Relaxed structures from a DFT study of these cases:
- bis(acetylacetonato)dicarbonylruthenium adsorbed on a full inhibitor layer of bis(dimethylamino)dimethylsilane (bound by SiMe2(NMe2)2 + H* → SiC4H12N* + C2H7N; 2.1 per nm²) on amorphous SiO2 with 4.1 OH per nm²
- the reaction [C4H12NSi]* + Ru(acac)2(CO)2 → [C4H12NSi]Ru(acac)2(CO)* + CO (Ru(acac)2(CO)2 = bis(acetylacetonato)dicarbonylruthenium) at a full inhibitor layer of bis(dimethylamino)dimethylsilane (bound by SiMe2(NMe2)2 + H* → SiC4H12N* + C2H7N; 2.1 per nm²) on amorphous SiO2 with 4.1 OH per nm²
- the reaction Ru(acac)2(CO)2 → Ru(acac)2(CO)* + CO (Ru(acac)2(CO)2 = bis(acetylacetonato)dicarbonylruthenium) at a full inhibitor layer of bis(dimethylamino)dimethylsilane (bound by SiMe2(NMe2)2 + H* → SiC4H12N* + C2H7N; 2.1 per nm²) on amorphous SiO2 with 4.1 OH per nm²
- the reaction O-H* + Ru(acac)2(CO)2 → O-Ru(acac)(CO)2* + Hacac (Ru(acac)2(CO)2 = bis(acetylacetonato)dicarbonylruthenium) at a full inhibitor layer of bis(dimethylamino)dimethylsilane (bound by SiMe2(NMe2)2 + H* → SiC4H12N* + C2H7N; 2.1 per nm²) on amorphous SiO2 with 4.1 OH per nm²
- bis(acetylacetonato)dicarbonylruthenium adsorbed on a full inhibitor layer of bis(dimethylamino)dimethylsilane (bound by SiMe2(NMe2)2 + H* → SiC4H12N* + C2H7N; 2.1 per nm²), less one molecule per cell, on amorphous SiO2 with 4.1 OH per nm²
- the reaction O-H* + Ru(acac)2(CO)2 → O-Ru(acac)(CO)2* + Hacac (Ru(acac)2(CO)2 = bis(acetylacetonato)dicarbonylruthenium) at a full inhibitor layer of bis(dimethylamino)dimethylsilane (bound by SiMe2(NMe2)2 + H* → SiC4H12N* + C2H7N; 2.1 per nm²), less one molecule per cell, on amorphous SiO2 with 4.1 OH per nm²
- the reaction [C4H12NSi]* + Ru(acac)2(CO)2 → [C4H12NSi]Ru(acac)2(CO)* + CO (Ru(acac)2(CO)2 = bis(acetylacetonato)dicarbonylruthenium) at a full inhibitor layer of bis(dimethylamino)dimethylsilane (bound by SiMe2(NMe2)2 + H* → SiC4H12N* + C2H7N; 2.1 per nm²), less one molecule per cell, on amorphous SiO2 with 4.1 OH per nm²
- the reaction Ru(acac)2(CO)2 → Ru(acac)2(CO)* + CO (Ru(acac)2(CO)2 = bis(acetylacetonato)dicarbonylruthenium) at a full inhibitor layer of bis(dimethylamino)dimethylsilane (bound by SiMe2(NMe2)2 + H* → SiC4H12N* + C2H7N; 2.1 per nm²), less one molecule per cell, on amorphous SiO2 with 4.1 OH per nm²

They can include metastable forms and reference structures, such as a clean host or a free molecule. Learned potentials proposed many of the starting structures, and made any amorphous part.

A slab (C15H40N2O64RuSi31), relaxed in r2SCAN+rVV10 with the first 34 atoms held:
153
Lattice="12.0481 0 0 -0.1842 12.0409 0 0 0 32.5" pbc="T T F"
H 6.495 8.504 6
H 1.397 2.37 6.221
H 5.891 4.253 6.189
H 11.44 11.547 6.236
O 0.269 11.591 6.618
O 0.771 2.226 6.933
O 8.161 3.645 7.092
H 10.633 4.226 7.212
Si 6.606 3.958 7.436
Si 6.571 8.685 7.449
Si 0.771 0.764 7.654
O 7.192 10.182 7.744
H 2.94 4.14 7.884
Si 9.444 3.98 8.027
O 5.941 2.668 8.148
O 7.549 7.546 8.092
O 5.076 8.57 8.086
O 2.237 0.405 8.21
O 6.488 5.182 8.481
O 9.145 0.083 8.704
O 11.695 0.874 8.784
O 9.067 5.368 8.81
O 3.884 10.753 8.875
O 9.703 2.679 8.951
Si 7.654 6.183 8.968
Si 7.948 10.878 9.001
Si 3.326 0.06 9.347
Si 10.2 1.178 9.301
Si 4.285 9.267 9.312
O 8.806 9.659 9.647
O 2.968 8.441 9.835
O 6.863 11.426 10.101
O 5.329 9.28 10.562
O 2.308 11.819 10.685
Si 2.992 4.305 9.325
O 2.997 5.901 9.462
O 4.47 1.169 9.663
Si 5.348 2.531 9.66
O 4.357 3.754 9.98
O 1.782 3.612 10.149
O 7.329 6.45 10.526
Si 2.84 7.027 10.576
O 6.503 2.703 10.796
O 10.353 1.098 10.896
Si 9.156 9.506 11.242
O 1.394 6.804 11.281
O 11.726 3.286 11.559
O 4.117 7.037 11.591
O 10.607 10.084 11.578
O 9.048 3.186 11.725
Si 1.289 3.323 11.667
Si 7.067 11.516 11.706
O 9.001 7.986 11.757
O 7.931 0.899 11.926
Si 10.452 2.358 11.918
Si 7.612 2.467 11.949
Si 4.978 8.392 11.921
Si 7.688 7.06 11.973
Si 1.997 0.304 12.124
O 8.103 10.363 12.119
O 1.975 1.941 12.211
O 0.308 11.847 12.306
O 6.402 7.91 12.523
O 1.686 4.588 12.645
Si 1.151 6.131 12.738
O 5.821 11.421 12.74
Si 11.447 10.641 12.839
O 4.017 9.262 12.888
O 8.028 5.909 13.045
O 11.691 6.158 13.346
O 0.31 9.366 13.253
O 2.714 11.609 13.256
O 10.749 1.78 13.378
O 7.133 2.767 13.487
H 5.146 5.34 13.549
O 1.921 7.177 13.735
Si 3.345 10.284 13.956
O 10.574 11.259 14.071
H 5.003 3.78 14.338
O 9.528 4.126 14.332
Si 1.133 8.493 14.333
Si 5.884 11.351 14.396
O 8.65 0.703 14.458
Si 10.287 0.741 14.534
C 4.865 4.852 14.486
Si 8.678 5.504 14.47
H 3.801 5.035 14.641
Si 7.458 1.749 14.726
H 7.938 10.624 14.741
H 10.301 3.984 14.892
Si 11.312 6.503 14.917
O 2.273 9.487 14.89
O 7.032 10.336 14.895
O 6.161 0.826 14.967
H 1.847 3.285 15.018
O 9.703 6.672 14.985
O 4.497 10.77 14.957
H 6.156 7.89 15.179
O 0.025 7.885 15.36
O 7.503 5.235 15.543
O 10.733 1.282 15.948
O 11.781 5.298 15.877
Si 5.88 5.542 15.877
H 2.664 6.373 15.851
H 0.649 2.452 16.025
C 1.512 3.127 16.047
C 5.722 7.38 16.042
O 7.813 2.534 16.126
H 7.741 3.515 16.098
H 4.675 7.682 16.117
H 9.235 9.156 16.334
H 4.572 3.076 16.477
H 2.322 2.632 16.582
Si 1.01 4.739 16.799
C 2.31 6.069 16.835
H 6.237 7.76 16.925
H 7.725 9.532 17.154
O 8.661 11.837 17.231
N 5.549 4.722 17.342
H 1.918 6.96 17.333
C 8.802 9.485 17.285
H 3.179 5.724 17.403
Ru 9.445 1.768 17.51
C 4.901 3.433 17.452
C 9.344 10.84 17.631
C 9.704 3.607 17.743
H 5.576 2.677 17.875
O 9.54 4.735 17.889
H 9.076 8.744 18.037
H 4.02 3.49 18.108
C 10.557 10.907 18.328
N 0.426 4.508 18.405
H 11.579 6.41 18.449
H 6.571 6.149 18.503
O 11.02 1.227 18.623
C 6.022 5.215 18.621
H 11.031 9.963 18.56
C 11.404 0.013 18.749
H 1.343 2.653 18.724
H 1.468 0.205 18.751
C 8.329 1.881 18.977
H 6.694 4.493 19.103
C -0.012 5.688 19.129
C 1.039 3.533 19.286
H 5.186 5.396 19.311
C 0.499 11.921 19.438
H 0.818 6.186 19.653
H 0.7 10.894 19.732
H 1.92 3.939 19.812
O 7.636 1.907 19.892
H 11.282 5.42 19.876
H 0.32 3.203 20.043
H 0.72 0.532 20.311

A slab (C20H48N2O66RuSi31), relaxed in r2SCAN+rVV10 with the first 34 atoms held:
168
Lattice="12.0481 0 0 -0.1842 12.0409 0 0 0 32.5" pbc="T T F"
H 6.495 8.504 6
H 1.397 2.37 6.221
H 5.891 4.253 6.189
H 11.44 11.547 6.236
O 0.269 11.591 6.618
O 0.771 2.226 6.933
O 8.161 3.645 7.092
H 10.633 4.226 7.212
Si 6.606 3.958 7.436
Si 6.571 8.685 7.449
Si 0.771 0.764 7.654
O 7.192 10.182 7.744
H 2.94 4.14 7.884
Si 9.444 3.98 8.027
O 5.941 2.668 8.148
O 7.549 7.546 8.092
O 5.076 8.57 8.086
O 2.237 0.405 8.21
O 6.488 5.182 8.481
O 9.145 0.083 8.704
O 11.695 0.874 8.784
O 9.067 5.368 8.81
O 3.884 10.753 8.875
O 9.703 2.679 8.951
Si 7.654 6.183 8.968
Si 7.948 10.878 9.001
Si 3.326 0.06 9.347
Si 10.2 1.178 9.301
Si 4.285 9.267 9.312
O 8.806 9.659 9.647
O 2.968 8.441 9.835
O 6.863 11.426 10.101
O 5.329 9.28 10.562
O 2.308 11.819 10.685
Si 3.021 4.309 9.326
O 3.039 5.903 9.471
O 4.469 1.163 9.66
Si 5.361 2.513 9.661
O 4.39 3.752 9.967
O 1.809 3.626 10.155
O 7.33 6.44 10.531
Si 2.847 7.028 10.581
O 6.531 2.613 10.788
O 10.323 1.079 10.9
Si 9.172 9.478 11.224
O 1.392 6.803 11.26
O 11.714 3.269 11.491
O 10.643 10.039 11.499
O 4.114 7.053 11.611
O 9.037 3.179 11.709
Si 1.275 3.332 11.656
Si 7.074 11.5 11.71
O 9.007 7.968 11.753
Si 10.441 2.368 11.891
Si 4.987 8.402 11.926
Si 7.61 2.453 11.985
Si 7.687 7.047 11.981
Si 1.979 0.316 12.116
O 7.922 0.867 12.091
O 8.13 10.348 12.113
O 1.947 1.946 12.2
O 0.283 11.869 12.319
O 6.419 7.936 12.517
O 1.608 4.598 12.646
Si 1.103 6.147 12.721
O 5.814 11.308 12.711
Si 11.399 10.652 12.785
O 4.43 3.733 12.856
O 4.042 9.29 12.893
O 8.017 5.918 13.075
O 2.7 11.62 13.247
O 11.626 6.229 13.282
O 0.274 9.428 13.298
O 10.716 1.848 13.378
O 7.153 2.873 13.476
C 4.659 4.514 13.634
O 1.884 7.185 13.716
Si 3.339 10.301 13.937
O 10.349 11.279 13.875
H 7.78 10.156 14.215
Si 1.122 8.505 14.326
Si 5.933 11.367 14.365
Si 10.311 0.758 14.493
Si 8.512 5.707 14.607
O 6.257 0.853 14.777
Si 7.404 1.989 14.838
O 9.2 4.246 14.761
O 8.801 1.138 14.937
Si 11.26 6.557 14.856
H 5.509 8.198 14.93
O 2.297 9.472 14.857
O 7.099 10.368 14.866
H 4.43 6.803 14.999
O 9.667 6.823 14.961
O 4.484 10.849 14.963
O 0.011 7.908 15.346
O 3.528 2.306 15.373
H 9.612 4.073 15.641
O 7.28 5.846 15.631
C 4.997 7.509 15.605
O 11.256 0.913 15.792
O 11.783 5.344 15.757
H 0.037 0.421 15.894
C 3.625 1.328 15.983
H 7.094 3.824 16.071
O 7.128 2.862 16.167
H 4.308 8.101 16.21
H 0.78 2.565 16.33
H 4.226 4.87 16.41
H 11.178 10.303 16.403
Si 6.291 6.721 16.659
H 7.789 8.647 16.777
O 1.522 11.396 16.763
Ru 3.593 11.791 16.887
H 2.015 3.649 16.951
C 1.024 3.24 17.149
Si 11.864 4.623 17.234
O 5.578 11.901 17.209
C 11.525 10.417 17.432
N 10.242 4.062 17.544
C 4.52 4.742 17.453
H 9.463 6.021 17.545
C 7.283 8.031 17.525
C 0.981 10.48 17.475
H 8.227 0.293 17.557
H 4.816 3.693 17.586
H 10.645 2.009 17.763
N 5.598 5.649 17.806
H 11.101 11.347 17.814
H 8.29 4.75 17.9
O 3.921 10.024 17.913
H 8.967 2.486 18.031
H 11.143 9.581 18.013
H 1.082 2.651 18.067
H 3.637 4.926 18.085
C 9.323 5.07 18.061
H 6.594 8.688 18.065
C 10.007 2.776 18.195
H 1.314 6.333 18.157
H 8.032 7.659 18.225
C 6.235 0.246 18.32
C 1.628 9.525 18.271
C 3.001 9.319 18.431
C 7.709 0.02 18.477
C 0.342 5.929 18.453
H 11.689 6.766 18.489
O 3.226 0.543 18.631
H 3.988 7.439 18.604
H 7.692 10.991 18.633
H 0.982 8.834 18.792
H 9.456 5.242 19.141
C 6.013 5.482 19.181
H 8.126 0.568 19.32
H 10.18 2.826 19.282
C 3.481 8.159 19.256
C 5.495 0.812 19.372
H 6.384 4.464 19.37
H 6.802 6.187 19.441
C 4.106 0.936 19.471
H 0.438 5.523 19.464
H 2.671 7.657 19.783
H 5.17 5.653 19.865
H 4.225 8.512 19.973
H 6.064 1.154 20.225
H 3.148 2.593 20.389
C 3.513 1.604 20.68
H 2.655 1.031 21.033
H 4.237 1.721 21.483

A slab (C19H48N2O65RuSi31), relaxed in r2SCAN+rVV10 with the first 34 atoms held:
166
Lattice="12.0481 0 0 -0.1842 12.0409 0 0 0 32.5" pbc="T T F"
H 6.495 8.504 6
H 1.397 2.37 6.221
H 5.891 4.253 6.189
H 11.44 11.547 6.236
O 0.269 11.591 6.618
O 0.771 2.226 6.933
O 8.161 3.645 7.092
H 10.633 4.226 7.212
Si 6.606 3.958 7.436
Si 6.571 8.685 7.449
Si 0.771 0.764 7.654
O 7.192 10.182 7.744
H 2.94 4.14 7.884
Si 9.444 3.98 8.027
O 5.941 2.668 8.148
O 7.549 7.546 8.092
O 5.076 8.57 8.086
O 2.237 0.405 8.21
O 6.488 5.182 8.481
O 9.145 0.083 8.704
O 11.695 0.874 8.784
O 9.067 5.368 8.81
O 3.884 10.753 8.875
O 9.703 2.679 8.951
Si 7.654 6.183 8.968
Si 7.948 10.878 9.001
Si 3.326 0.06 9.347
Si 10.2 1.178 9.301
Si 4.285 9.267 9.312
O 8.806 9.659 9.647
O 2.968 8.441 9.835
O 6.863 11.426 10.101
O 5.329 9.28 10.562
O 2.308 11.819 10.685
Si 3.019 4.306 9.329
O 3.044 5.901 9.468
O 4.471 1.16 9.658
Si 5.36 2.512 9.661
O 4.38 3.742 9.989
O 1.8 3.625 10.149
O 7.332 6.444 10.529
Si 2.853 7.026 10.579
O 6.534 2.615 10.78
O 10.325 1.087 10.901
Si 9.175 9.48 11.223
O 1.399 6.796 11.26
O 11.719 3.275 11.509
O 10.646 10.043 11.495
O 4.121 7.05 11.605
O 9.035 3.179 11.725
Si 1.283 3.332 11.658
Si 7.074 11.501 11.709
O 9.01 7.971 11.755
Si 10.443 2.371 11.897
Si 4.989 8.399 11.923
Si 7.602 2.457 11.988
Si 7.69 7.048 11.979
Si 1.984 0.315 12.118
O 7.917 0.87 12.091
O 8.135 10.352 12.112
O 1.959 1.945 12.197
O 0.288 11.869 12.324
O 6.423 7.937 12.517
O 1.646 4.592 12.643
Si 1.123 6.137 12.722
O 5.815 11.3 12.709
Si 11.4 10.652 12.784
O 4.04 9.283 12.891
O 8.024 5.915 13.067
O 2.706 11.617 13.245
O 11.645 6.202 13.286
O 0.268 9.424 13.299
O 10.725 1.842 13.38
O 7.112 2.876 13.469
O 1.891 7.186 13.713
Si 3.339 10.295 13.934
O 10.347 11.277 13.872
H 7.771 10.136 14.19
Si 1.12 8.5 14.322
Si 5.935 11.354 14.364
Si 10.3 0.755 14.489
Si 8.525 5.681 14.593
O 9.218 4.219 14.729
O 6.251 0.841 14.775
Si 7.386 1.988 14.826
H 4.505 6.531 14.828
O 8.786 1.139 14.912
Si 11.272 6.537 14.857
H 5.358 8.075 14.894
O 2.293 9.47 14.854
O 7.106 10.356 14.855
O 9.677 6.794 14.96
O 4.489 10.828 14.962
O 3.554 2.288 15.329
O 0.014 7.896 15.342
C 4.914 7.285 15.503
H 9.624 4.047 15.61
O 7.292 5.794 15.62
O 11.226 0.905 15.803
O 11.799 5.331 15.766
H 0.011 0.421 15.902
C 3.645 1.318 15.954
H 7.105 3.819 16.068
H 4.092 7.732 16.066
O 7.131 2.856 16.162
H 0.764 2.536 16.333
H 4.241 4.718 16.407
H 11.181 10.301 16.4
Si 6.245 6.641 16.614
H 7.659 8.631 16.677
O 1.531 11.399 16.764
Ru 3.607 11.785 16.872
H 2.011 3.6 16.964
C 1.013 3.205 17.154
Si 11.871 4.605 17.241
O 5.592 11.872 17.192
C 7.163 8.026 17.44
C 11.537 10.41 17.427
H 8.256 0.308 17.509
N 10.243 4.065 17.55
C 4.535 4.631 17.454
H 9.479 6.034 17.549
C 0.993 10.469 17.459
H 4.855 3.594 17.619
H 10.626 2.009 17.775
N 5.592 5.569 17.785
H 11.117 11.339 17.817
H 8.298 4.769 17.9
H 6.447 8.681 17.945
O 3.935 10.007 17.888
H 8.95 2.501 18.028
H 11.157 9.571 18.007
H 1.057 2.614 18.072
H 3.645 4.816 18.075
C 9.332 5.082 18.064
C 9.991 2.783 18.201
H 1.345 6.289 18.172
H 7.916 7.703 18.161
C 1.642 9.497 18.233
C 6.261 0.281 18.272
C 7.734 0.045 18.431
C 3.015 9.293 18.393
C 0.37 5.895 18.467
H 11.727 6.74 18.517
O 3.259 0.564 18.613
H 3.973 7.392 18.558
H 7.707 11.015 18.591
H 0.997 8.797 18.743
H 9.463 5.251 19.144
C 6.014 5.439 19.161
C 3.492 8.126 19.213
H 8.156 0.595 19.27
C 5.536 0.925 19.288
H 10.155 2.831 19.289
C 4.146 1.033 19.405
H 6.419 4.438 19.367
H 6.78 6.175 19.409
H 0.465 5.476 19.472
H 5.166 5.595 19.844
H 2.681 7.643 19.756
H 4.255 8.467 19.915
H 6.117 1.338 20.102
H 3.177 2.739 20.226
C 3.567 1.778 20.576
H 2.728 1.217 20.991
H 4.309 1.965 21.351

A slab (C20H48N2O66RuSi31), relaxed in r2SCAN+rVV10 with the first 34 atoms held:
168
Lattice="12.0481 0 0 -0.1842 12.0409 0 0 0 32.5" pbc="T T F"
H 6.495 8.504 6
H 1.397 2.37 6.221
H 5.891 4.253 6.189
H 11.44 11.547 6.236
O 0.269 11.591 6.618
O 0.771 2.226 6.933
O 8.161 3.645 7.092
H 10.633 4.226 7.212
Si 6.606 3.958 7.436
Si 6.571 8.685 7.449
Si 0.771 0.764 7.654
O 7.192 10.182 7.744
H 2.94 4.14 7.884
Si 9.444 3.98 8.027
O 5.941 2.668 8.148
O 7.549 7.546 8.092
O 5.076 8.57 8.086
O 2.237 0.405 8.21
O 6.488 5.182 8.481
O 9.145 0.083 8.704
O 11.695 0.874 8.784
O 9.067 5.368 8.81
O 3.884 10.753 8.875
O 9.703 2.679 8.951
Si 7.654 6.183 8.968
Si 7.948 10.878 9.001
Si 3.326 0.06 9.347
Si 10.2 1.178 9.301
Si 4.285 9.267 9.312
O 8.806 9.659 9.647
O 2.968 8.441 9.835
O 6.863 11.426 10.101
O 5.329 9.28 10.562
O 2.308 11.819 10.685
Si 3.013 4.297 9.338
O 2.986 5.89 9.5
O 4.475 1.165 9.664
Si 5.37 2.516 9.669
O 4.389 3.75 9.99
O 1.808 3.587 10.16
O 7.304 6.468 10.517
Si 2.835 7.034 10.601
O 6.556 2.63 10.796
O 10.345 1.064 10.897
Si 9.201 9.47 11.211
O 1.401 6.829 11.336
O 10.692 9.995 11.439
O 11.746 3.234 11.572
O 4.126 7.047 11.598
Si 1.314 3.316 11.683
O 9.008 7.962 11.738
Si 7.103 11.481 11.706
Si 10.502 2.283 11.947
O 9.087 3.139 11.855
Si 4.964 8.415 11.925
O 7.981 0.846 12.021
Si 7.618 2.409 12.006
Si 7.654 7.093 11.96
Si 2.012 0.301 12.136
O 8.168 10.343 12.103
O 1.996 1.935 12.228
O 0.314 11.847 12.312
O 6.403 7.982 12.52
O 1.685 4.596 12.641
Si 11.455 10.591 12.733
O 5.865 11.35 12.734
Si 1.151 6.137 12.792
O 3.984 9.275 12.872
O 7.928 5.953 13.046
O 0.366 9.374 13.196
O 2.742 11.629 13.27
O 10.784 1.738 13.423
O 11.693 6.142 13.407
O 7.116 2.741 13.508
H 9.357 3.923 13.535
H 4.953 5.644 13.68
O 1.923 7.171 13.801
O 10.371 11.16 13.807
Si 3.368 10.3 13.97
Si 1.141 8.521 14.335
H 7.937 10.249 14.332
H 4.957 4.034 14.394
O 9.374 4.277 14.435
Si 5.962 11.309 14.393
Si 10.339 0.602 14.5
Si 8.553 5.677 14.519
C 4.751 5.086 14.598
O 8.78 0.934 14.789
H 3.685 5.191 14.809
Si 7.438 1.853 14.869
Si 11.237 6.596 14.938
O 9.633 6.835 14.916
O 2.28 9.518 14.896
O 7.145 10.322 14.875
O 4.562 10.739 14.945
O 6.248 0.763 14.977
H 1.593 3.837 14.981
O -0.022 7.985 15.323
H 5.904 8.133 15.362
H 0.459 2.57 15.476
O 7.403 5.554 15.632
O 11.277 0.658 15.782
C 1.199 3.284 15.839
O 11.633 5.529 16.045
Si 5.766 5.756 15.998
H 7.521 3.716 16.111
H 2.24 0.221 16.184
O 7.41 2.757 16.187
C 5.53 7.579 16.226
H 2.005 2.721 16.3
H 4.471 7.819 16.348
H 4.224 3.402 16.557
H 11.018 0.721 16.742
H 10.232 2.917 16.693
Si 0.49 4.529 16.991
H 8.353 11.772 16.966
C 2.771 0.116 17.134
H 3.591 0.839 17.127
H 9.594 4.518 17.094
H 6.061 7.964 17.099
H 2.633 5.695 17.201
H 3.001 11.155 17.207
N 5.445 4.875 17.425
C 4.73 3.614 17.499
C 10.049 3.614 17.507
H 9.532 10.659 17.642
H 5.411 2.781 17.71
C 1.773 5.545 17.861
C 8.752 11.376 17.903
H 1.38 6.529 18.127
O 1.276 1.579 18.171
H 9.352 3.163 18.211
N 11.318 3.958 18.2
C 1.818 0.429 18.252
O 10.645 0.913 18.306
H 3.971 3.645 18.29
H 7.942 10.867 18.422
H 10.658 5.961 18.545
H 6.7 6.119 18.569
C 9.52 0.446 18.724
C 6.159 5.174 18.652
H 2.146 5.069 18.769
H 6.891 4.388 18.89
C 11.007 5.092 19.116
H 1.972 10.589 19.155
C 1.418 11.512 19.25
Ru 11.87 2.21 19.449
H 5.468 5.254 19.5
H 11.887 5.366 19.693
C 8.827 0.914 19.834
H 10.226 4.78 19.807
H 7.883 0.433 20.048
C 0.553 11.614 20.346
C 1.002 3.164 20.431
O 12.038 0.561 20.632
O 10.265 2.651 20.643
C 9.194 1.972 20.689
O 1.794 3.749 21.048
H 1.091 9.633 21.038
C 0.448 10.467 21.311
H 11.458 10.129 21.351
H 7.22 2.081 21.569
C 8.249 2.356 21.793
H 8.317 3.426 21.984
H 0.708 10.813 22.313
H 8.55 1.841 22.71
O 1.767 6.203 25.637
C 0.992 6.188 26.453

A slab (C19H48N2O65RuSi31), relaxed in r2SCAN+rVV10 with the first 34 atoms held:
166
Lattice="12.0481 0 0 -0.1842 12.0409 0 0 0 32.5" pbc="T T F"
H 6.495 8.504 6
H 1.397 2.37 6.221
H 5.891 4.253 6.189
H 11.44 11.547 6.236
O 0.269 11.591 6.618
O 0.771 2.226 6.933
O 8.161 3.645 7.092
H 10.633 4.226 7.212
Si 6.606 3.958 7.436
Si 6.571 8.685 7.449
Si 0.771 0.764 7.654
O 7.192 10.182 7.744
H 2.94 4.14 7.884
Si 9.444 3.98 8.027
O 5.941 2.668 8.148
O 7.549 7.546 8.092
O 5.076 8.57 8.086
O 2.237 0.405 8.21
O 6.488 5.182 8.481
O 9.145 0.083 8.704
O 11.695 0.874 8.784
O 9.067 5.368 8.81
O 3.884 10.753 8.875
O 9.703 2.679 8.951
Si 7.654 6.183 8.968
Si 7.948 10.878 9.001
Si 3.326 0.06 9.347
Si 10.2 1.178 9.301
Si 4.285 9.267 9.312
O 8.806 9.659 9.647
O 2.968 8.441 9.835
O 6.863 11.426 10.101
O 5.329 9.28 10.562
O 2.308 11.819 10.685
Si 3.013 4.297 9.338
O 2.985 5.89 9.501
O 4.475 1.165 9.664
Si 5.37 2.516 9.67
O 4.389 3.75 9.99
O 1.807 3.586 10.159
O 7.304 6.468 10.517
Si 2.835 7.034 10.601
O 6.556 2.629 10.797
O 10.345 1.063 10.897
Si 9.201 9.47 11.211
O 1.401 6.83 11.336
O 10.692 9.995 11.44
O 11.746 3.233 11.572
O 4.126 7.047 11.598
Si 1.314 3.315 11.682
O 9.008 7.962 11.738
Si 7.104 11.48 11.706
Si 10.502 2.283 11.947
O 9.087 3.139 11.854
Si 4.964 8.415 11.924
O 7.982 0.846 12.021
Si 7.618 2.408 12.006
Si 7.654 7.093 11.959
Si 2.012 0.301 12.136
O 8.168 10.343 12.103
O 1.996 1.936 12.228
O 0.314 11.848 12.311
O 6.403 7.981 12.52
O 1.684 4.597 12.639
Si 11.456 10.591 12.733
O 5.865 11.35 12.735
Si 1.15 6.138 12.792
O 3.985 9.275 12.873
O 7.928 5.951 13.045
O 0.368 9.375 13.194
O 2.741 11.629 13.27
O 10.782 1.737 13.423
O 11.692 6.142 13.407
O 7.119 2.74 13.51
H 9.358 3.923 13.536
H 4.965 5.639 13.653
O 1.923 7.17 13.802
O 10.373 11.159 13.809
Si 3.368 10.3 13.97
Si 1.141 8.521 14.334
H 7.939 10.251 14.336
H 4.969 4.028 14.364
O 9.375 4.277 14.436
Si 5.963 11.308 14.393
Si 10.341 0.602 14.502
Si 8.552 5.676 14.518
C 4.758 5.079 14.568
O 8.782 0.931 14.792
H 3.69 5.18 14.772
Si 7.441 1.852 14.87
Si 11.235 6.598 14.937
O 9.631 6.835 14.915
O 2.281 9.517 14.896
O 7.145 10.321 14.876
O 4.562 10.739 14.945
O 6.25 0.762 14.979
H 1.605 3.85 14.979
O -0.024 7.987 15.322
H 5.894 8.128 15.342
H 0.45 2.593 15.448
O 7.399 5.553 15.629
O 11.282 0.662 15.781
C 1.197 3.29 15.826
O 11.63 5.532 16.046
Si 5.757 5.751 15.978
H 7.521 3.716 16.111
H 2.252 0.219 16.176
O 7.415 2.756 16.188
C 5.514 7.573 16.203
H 1.992 2.711 16.286
H 4.453 7.809 16.316
H 4.233 3.381 16.512
H 11.029 0.72 16.742
H 10.239 2.909 16.698
Si 0.493 4.532 16.986
H 8.362 11.771 16.989
C 2.792 0.122 17.122
H 3.609 0.848 17.103
H 9.598 4.509 17.098
H 6.037 7.961 17.08
H 2.637 5.696 17.189
H 3.026 11.163 17.198
N 5.421 4.869 17.4
C 4.717 3.601 17.463
C 10.057 3.608 17.511
H 9.556 10.657 17.637
H 5.402 2.775 17.691
C 1.779 5.548 17.852
C 8.776 11.368 17.917
H 1.387 6.533 18.115
C 1.847 0.437 18.246
O 1.299 1.585 18.163
H 9.364 3.156 18.219
H 3.941 3.626 18.238
N 11.327 3.956 18.198
O 10.668 0.908 18.312
H 7.978 10.849 18.443
H 10.658 5.955 18.545
C 6.11 5.175 18.641
H 6.638 6.128 18.569
C 9.55 0.434 18.739
H 2.154 5.075 18.76
H 6.848 4.398 18.889
C 11.015 5.09 19.115
H 2.025 10.608 19.161
C 1.463 11.527 19.252
Ru 11.895 2.212 19.447
H 5.402 5.242 19.476
H 11.897 5.37 19.686
H 10.241 4.774 19.812
C 8.865 0.894 19.858
H 7.929 0.402 20.082
C 1.026 3.171 20.425
C 0.605 11.629 20.355
O 0.031 0.569 20.634
O 10.293 2.647 20.647
C 9.227 1.96 20.704
O 1.818 3.758 21.04
H 1.151 9.65 21.045
C 0.529 10.494 21.337
H 11.54 10.169 21.431
H 7.93 3.4 21.586
C 8.272 2.382 21.786
H 7.407 1.728 21.855
H 0.842 10.849 22.32
H 8.797 2.404 22.742
